Relaxed structures: F-43m ScNiBi(100) on P63/m Ba4Ta2O9(10-12)

6 cells of ScNiBi(100) on 1 of Ba4Ta2O9(10-12), with [010] along [1-210]; the film is strained by +4.9% and −2.0% in the plane and −0.6% along its normal. The learned potential PET-MAD placed the film on the substrate, for up to three pairs of terminations. DFT then relaxed up to 6 Å on each side of the interface, with the rest of the substrate held and the rest of the film rigid, and the same atoms of each slab alone.

The interface (40 Ba, 48 Bi, 48 Ni, 90 O, 48 Sc and 20 Ta atoms), relaxed in r2SCAN+rVV10:
294
Lattice="6.0694 0 0 0 19.4946 0 0 0 61.44" pbc="T T F"
O 4.516 13.919 6.965
O 1.441 13.927 7.214
Ba 6.014 11.85 7.37
O 2.524 4.763 7.582
O 2.991 11.54 7.689
Ba 0.054 4.115 7.857
Ta 3.069 13.555 8.04
Ba 0.011 14.866 9.14
O 4.836 10.044 9.246
O 3.126 15.152 9.168
Ta 3.055 4.814 9.349
O 4.727 5.745 9.285
O 4.269 2.999 9.391
Ba 0.11 7.959 9.351
O 4.552 12.764 9.447
Ba 3.041 17.585 9.486
Ta 3.219 10.989 9.609
O 1.549 3.258 9.705
O 1.81 12.617 9.718
O 1.933 9.636 9.942
O 1.841 6.115 10.006
O 2.657 0.626 10.068
Ba 0.107 0.864 10.244
O 0.995 17.018 10.714
Ta 3.056 2.306 10.915
Ba 0.118 11.455 11.282
O 3.331 4.319 11.48
O 3.585 11.315 11.47
O 4.399 17.207 11.496
Ba 3.086 14.099 11.649
Ba 0.025 4.671 11.675
O 4.564 1.752 11.914
Ba 3.013 7.438 11.947
O 5.704 7.683 11.931
O 5.827 14.656 11.86
O 1.671 2.208 12.229
Ta 6.046 16.645 12.299
O 0.415 18.24 13.255
O 1.214 12.793 13.39
O 1.459 15.666 13.556
Ba 3.035 17.966 13.561
O 1.63 8.801 13.736
O 1.169 6.045 13.753
Ta 0 7.841 13.803
Ba 0 1.244 13.866
Ba 3.035 10.991 13.866
Ta 0 14.141 13.93
O 4.439 13.181 13.996
O 4.9 15.937 13.979
Ba 3.035 4.017 14.171
O 4.61 6.316 14.176
O 4.855 9.189 14.342
O 5.654 3.742 14.477
O 4.249 0.058 15.304
Ta 0 5.339 15.405
Ba 3.035 14.709 15.647
O 0.415 14.316 15.768
O 1.405 0.446 15.91
O 0.29 7.408 15.882
Ba 3.035 7.535 16.079
Ba 0 17.282 16.079
O 1.63 4.876 16.249
O 2.745 17.409 16.277
O 2.619 10.501 16.391
Ba 0 10.108 16.512
Ta 3.035 19.478 16.754
O 4.855 5.264 16.855
O 3.45 1.58 17.681
O 4.249 15.628 17.817
Ba 0 1.306 17.988
O 4.494 18.501 17.982
O 4.204 8.88 18.18
Ta 3.035 10.676 18.229
O 4.665 11.636 18.162
Ba 3.035 4.078 18.293
Ba 0 13.826 18.293
O 1.405 16.016 18.423
Ta 3.035 16.976 18.356
O 1.866 18.771 18.405
Ba 0 6.851 18.598
O 1.576 9.151 18.603
O 1.82 12.024 18.768
O 2.619 6.576 18.904
O 1.214 2.892 19.73
Ta 3.035 8.173 19.832
Ba 0 17.543 20.073
O 3.45 17.15 20.195
O 4.439 3.28 20.336
O 3.325 10.243 20.308
Ba 3.035 0.622 20.506
Ba 0 10.369 20.506
O 5.779 0.748 20.704
O 4.665 7.711 20.675
O 5.654 13.336 20.817
Ba 3.035 12.942 20.939
Ta 0 2.818 21.18
O 1.82 8.099 21.282
O 0.415 4.415 22.108
O 1.214 18.462 22.244
O 1.459 1.841 22.409
Ba 3.035 4.14 22.414
O 1.169 11.714 22.607
O 1.63 14.47 22.589
Ba 0 6.913 22.719
Ta 0 13.51 22.656
Ba 3.035 16.66 22.719
Ta 0 0.315 22.783
O 4.9 2.111 22.832
O 4.439 18.85 22.85
Ba 3.035 9.686 23.024
O 4.61 11.985 23.029
O 4.855 14.858 23.195
O 5.654 9.411 23.331
O 4.014 6.008 24.014
Ta 0.005 10.997 24.292
Ba 3.033 0.818 24.534
O 0.383 0.475 24.634
O 0.236 13.047 24.742
Ba 0.016 3.521 24.843
O 1.261 6.385 24.91
Ba 3.011 13.318 24.88
O 2.722 3.817 25.02
O 2.553 15.989 25.111
O 1.659 10.585 25.16
Ba 5.995 16.029 25.198
Ta 2.978 5.914 25.579
O 4.962 10.747 25.808
O 4.352 2.081 26.391
O 3.473 7.555 26.403
O 4.259 17.875 26.571
O 4.52 4.935 26.699
Ba 5.98 7.098 26.87
Ta 2.904 16.634 26.85
Ta 3.069 3.337 27.034
O 1.285 17.62 26.963
O 1.471 2.317 27.089
O 4.278 15.025 27.051
Ba 5.979 0.271 27.23
O 1.883 5.063 27.197
Ba 3.022 9.976 27.24
O 1.492 14.703 27.337
O 3.384 12.56 27.513
Ba 5.959 12.664 27.503
Ta 2.941 14.074 28.543
Ba 0.049 3.881 28.728
O 3.633 3.204 28.838
O 2.827 16.229 28.802
Ba 5.963 16.323 28.849
O 1.752 12.997 29.611
O 4.422 14.342 29.77
Ni 3.172 3.778 30.544
Ni 3.143 10.25 30.625
Ni 2.974 16.92 30.552
Sc 1.625 12.225 31.477
Bi 1.469 8.59 31.555
Bi 1.407 2.157 31.691
Bi 4.724 5.541 31.694
Sc 4.455 15.011 31.713
Bi 4.657 18.519 31.661
Bi 4.725 11.896 31.751
Sc 4.452 2.302 31.95
Sc 4.567 8.746 31.85
Bi 1.405 15.259 31.922
Sc 1.616 18.399 31.949
Sc 1.697 5.364 31.965
Ni 3.085 7.075 33.333
Ni 0.059 10.269 33.339
Ni 3.068 13.561 33.312
Ni 3.053 0.609 33.356
Ni 0.04 3.844 33.383
Ni 6.061 16.901 33.42
Sc 1.55 2.226 34.841
Sc 4.586 5.466 34.843
Sc 1.579 8.732 34.813
Bi 1.551 11.941 34.805
Sc 4.585 11.94 34.842
Sc 4.561 18.46 34.843
Bi 4.582 2.22 34.917
Bi 1.554 5.477 34.917
Bi 4.606 8.706 34.882
Sc 1.542 15.21 34.9
Bi 4.568 15.207 34.858
Bi 1.533 18.472 34.922
Ni 0.031 0.592 36.404
Ni 3.066 3.841 36.404
Ni 0.031 7.09 36.404
Ni 3.066 10.339 36.404
Ni 0.031 13.588 36.404
Ni 3.066 16.837 36.404
Bi 1.549 2.216 37.943
Sc 4.583 2.216 37.943
Sc 1.549 5.465 37.943
Bi 4.583 5.465 37.943
Bi 1.549 8.714 37.943
Sc 4.583 8.714 37.943
Sc 1.549 11.963 37.943
Bi 4.583 11.963 37.943
Bi 1.549 15.212 37.943
Sc 4.583 15.212 37.943
Sc 1.549 18.462 37.943
Bi 4.583 18.462 37.943
Ni 3.066 0.592 39.482
Ni 0.031 3.841 39.482
Ni 3.066 7.09 39.482
Ni 0.031 10.339 39.482
Ni 3.066 13.588 39.482
Ni 0.031 16.837 39.482
Sc 1.549 2.216 41.021
Bi 4.583 2.216 41.021
Bi 1.549 5.465 41.021
Sc 4.583 5.465 41.021
Sc 1.549 8.714 41.021
Bi 4.583 8.714 41.021
Bi 1.549 11.963 41.021
Sc 4.583 11.963 41.021
Sc 1.549 15.212 41.021
Bi 4.583 15.212 41.021
Bi 1.549 18.462 41.021
Sc 4.583 18.462 41.021
Ni 0.031 0.592 42.56
Ni 3.066 3.841 42.56
Ni 0.031 7.09 42.56
Ni 3.066 10.339 42.56
Ni 0.031 13.588 42.56
Ni 3.066 16.837 42.56
Bi 1.549 2.216 44.1
Sc 4.583 2.216 44.1
Sc 1.549 5.465 44.1
Bi 4.583 5.465 44.1
Bi 1.549 8.714 44.1
Sc 4.583 8.714 44.1
Sc 1.549 11.963 44.1
Bi 4.583 11.963 44.1
Bi 1.549 15.212 44.1
Sc 4.583 15.212 44.1
Sc 1.549 18.462 44.1
Bi 4.583 18.462 44.1
Ni 3.066 0.592 45.639
Ni 0.031 3.841 45.639
Ni 3.066 7.09 45.639
Ni 0.031 10.339 45.639
Ni 3.066 13.588 45.639
Ni 0.031 16.837 45.639
Sc 1.549 2.216 47.178
Bi 4.583 2.216 47.178
Bi 1.549 5.465 47.178
Sc 4.583 5.465 47.178
Sc 1.549 8.714 47.178
Bi 4.583 8.714 47.178
Bi 1.549 11.963 47.178
Sc 4.583 11.963 47.178
Sc 1.549 15.212 47.178
Bi 4.583 15.212 47.178
Bi 1.549 18.462 47.178
Sc 4.583 18.462 47.178
Ni 0.031 0.592 48.717
Ni 3.066 3.841 48.717
Ni 0.031 7.09 48.717
Ni 3.066 10.339 48.717
Ni 0.031 13.588 48.717
Ni 3.066 16.837 48.717
Bi 1.546 2.214 50.214
Bi 4.579 5.465 50.213
Bi 1.546 8.713 50.214
Bi 4.579 11.963 50.213
Bi 1.546 15.211 50.214
Bi 4.579 18.462 50.213
Sc 4.584 2.22 50.292
Sc 1.544 5.466 50.294
Sc 4.584 8.718 50.292
Sc 1.544 11.965 50.294
Sc 4.584 15.216 50.292
Sc 1.544 18.463 50.294
Ni 3.064 0.593 51.762
Ni 0.029 3.845 51.783
Ni 3.064 7.091 51.762
Ni 0.029 10.343 51.783
Ni 3.064 13.589 51.762
Ni 0.029 16.841 51.783
Sc 1.482 2.158 53.197
Sc 4.641 5.527 53.195
Sc 1.482 8.656 53.197
Sc 4.641 12.026 53.195
Sc 1.482 15.155 53.197
Sc 4.641 18.524 53.195
Bi 4.48 2.3 53.46
Bi 1.642 5.377 53.464
Bi 4.48 8.799 53.46
Bi 1.642 11.875 53.464
Bi 4.48 15.297 53.46
Bi 1.642 18.373 53.464
Ni 0.029 0.596 54.446
Ni 0.029 7.094 54.446
Ni 0.029 13.592 54.446

The strained slab of F-43m ScNiBi(100) alone (48 Bi, 48 Ni and 48 Sc atoms), relaxed in r2SCAN+rVV10:
144
Lattice="6.0694 0 0 0 19.4946 0 0 0 38.4" pbc="T T F"
Ni 3.082 3.848 7.348
Ni 3.082 10.347 7.348
Ni 3.082 16.846 7.348
Bi 1.449 2.123 8.293
Bi 4.712 5.576 8.294
Bi 1.449 8.621 8.293
Bi 4.712 12.075 8.294
Bi 1.449 15.119 8.293
Bi 4.713 18.573 8.294
Sc 4.532 2.293 8.566
Sc 1.629 5.406 8.567
Sc 4.532 8.79 8.566
Sc 1.63 11.904 8.566
Sc 4.532 15.289 8.566
Sc 1.631 18.402 8.566
Ni 3.081 0.6 9.989
Ni 0.047 3.851 10.014
Ni 3.081 7.098 9.989
Ni 0.046 10.348 10.014
Ni 3.081 13.597 9.989
Ni 0.046 16.847 10.014
Sc 1.574 2.237 11.464
Bi 4.602 2.22 11.545
Bi 1.56 5.48 11.546
Sc 4.589 5.463 11.464
Sc 1.573 8.735 11.464
Bi 4.602 8.718 11.545
Bi 1.56 11.978 11.546
Sc 4.589 11.962 11.464
Sc 1.574 15.234 11.464
Bi 4.603 15.216 11.546
Bi 1.56 18.477 11.546
Sc 4.589 18.46 11.464
Ni 0.048 0.602 13.044
Ni 3.083 3.851 13.044
Ni 0.048 7.1 13.044
Ni 3.083 10.349 13.044
Ni 0.048 13.598 13.044
Ni 3.083 16.847 13.044
Bi 1.565 2.226 14.583
Sc 4.6 2.226 14.583
Sc 1.565 5.475 14.583
Bi 4.6 5.475 14.583
Bi 1.565 8.725 14.583
Sc 4.6 8.725 14.583
Sc 1.565 11.974 14.583
Bi 4.6 11.974 14.583
Bi 1.565 15.223 14.583
Sc 4.6 15.223 14.583
Sc 1.565 18.472 14.583
Bi 4.6 18.472 14.583
Ni 3.083 0.602 16.122
Ni 0.048 3.851 16.122
Ni 3.083 7.1 16.122
Ni 0.048 10.349 16.122
Ni 3.083 13.598 16.122
Ni 0.048 16.847 16.122
Sc 1.565 2.226 17.661
Bi 4.6 2.226 17.661
Bi 1.565 5.475 17.661
Sc 4.6 5.475 17.661
Sc 1.565 8.725 17.661
Bi 4.6 8.725 17.661
Bi 1.565 11.974 17.661
Sc 4.6 11.974 17.661
Sc 1.565 15.223 17.661
Bi 4.6 15.223 17.661
Bi 1.565 18.472 17.661
Sc 4.6 18.472 17.661
Ni 0.048 0.602 19.2
Ni 3.083 3.851 19.2
Ni 0.048 7.1 19.2
Ni 3.083 10.349 19.2
Ni 0.048 13.598 19.2
Ni 3.083 16.847 19.2
Bi 1.565 2.226 20.739
Sc 4.6 2.226 20.739
Sc 1.565 5.475 20.739
Bi 4.6 5.475 20.739
Bi 1.565 8.725 20.739
Sc 4.6 8.725 20.739
Sc 1.565 11.974 20.739
Bi 4.6 11.974 20.739
Bi 1.565 15.223 20.739
Sc 4.6 15.223 20.739
Sc 1.565 18.472 20.739
Bi 4.6 18.472 20.739
Ni 3.083 0.602 22.279
Ni 0.048 3.851 22.279
Ni 3.083 7.1 22.279
Ni 0.048 10.349 22.279
Ni 3.083 13.598 22.279
Ni 0.048 16.847 22.279
Sc 1.565 2.226 23.818
Bi 4.6 2.226 23.818
Bi 1.565 5.475 23.818
Sc 4.6 5.475 23.818
Sc 1.565 8.725 23.818
Bi 4.6 8.725 23.818
Bi 1.565 11.974 23.818
Sc 4.6 11.974 23.818
Sc 1.565 15.223 23.818
Bi 4.6 15.223 23.818
Bi 1.565 18.472 23.818
Sc 4.6 18.472 23.818
Ni 0.048 0.602 25.357
Ni 3.083 3.851 25.357
Ni 0.048 7.1 25.357
Ni 3.083 10.349 25.357
Ni 0.048 13.598 25.357
Ni 3.083 16.847 25.357
Bi 1.563 2.225 26.854
Sc 4.6 2.23 26.932
Sc 1.56 5.477 26.934
Bi 4.595 5.476 26.853
Bi 1.563 8.723 26.854
Sc 4.6 8.728 26.932
Sc 1.56 11.975 26.934
Bi 4.595 11.974 26.853
Bi 1.563 15.221 26.854
Sc 4.6 15.226 26.932
Sc 1.56 18.473 26.934
Bi 4.595 18.472 26.853
Ni 3.08 0.603 28.401
Ni 0.045 3.855 28.423
Ni 3.08 7.102 28.401
Ni 0.045 10.353 28.423
Ni 3.08 13.6 28.401
Ni 0.045 16.852 28.423
Sc 1.498 2.169 29.837
Sc 4.657 5.538 29.834
Sc 1.498 8.667 29.837
Sc 4.657 12.036 29.834
Sc 1.498 15.165 29.837
Sc 4.657 18.534 29.834
Bi 4.496 2.311 30.1
Bi 1.659 5.387 30.104
Bi 4.496 8.809 30.1
Bi 1.659 11.886 30.104
Bi 4.496 15.307 30.1
Bi 1.659 18.384 30.104
Ni 0.046 0.606 31.086
Ni 0.046 7.104 31.086
Ni 0.046 13.602 31.086
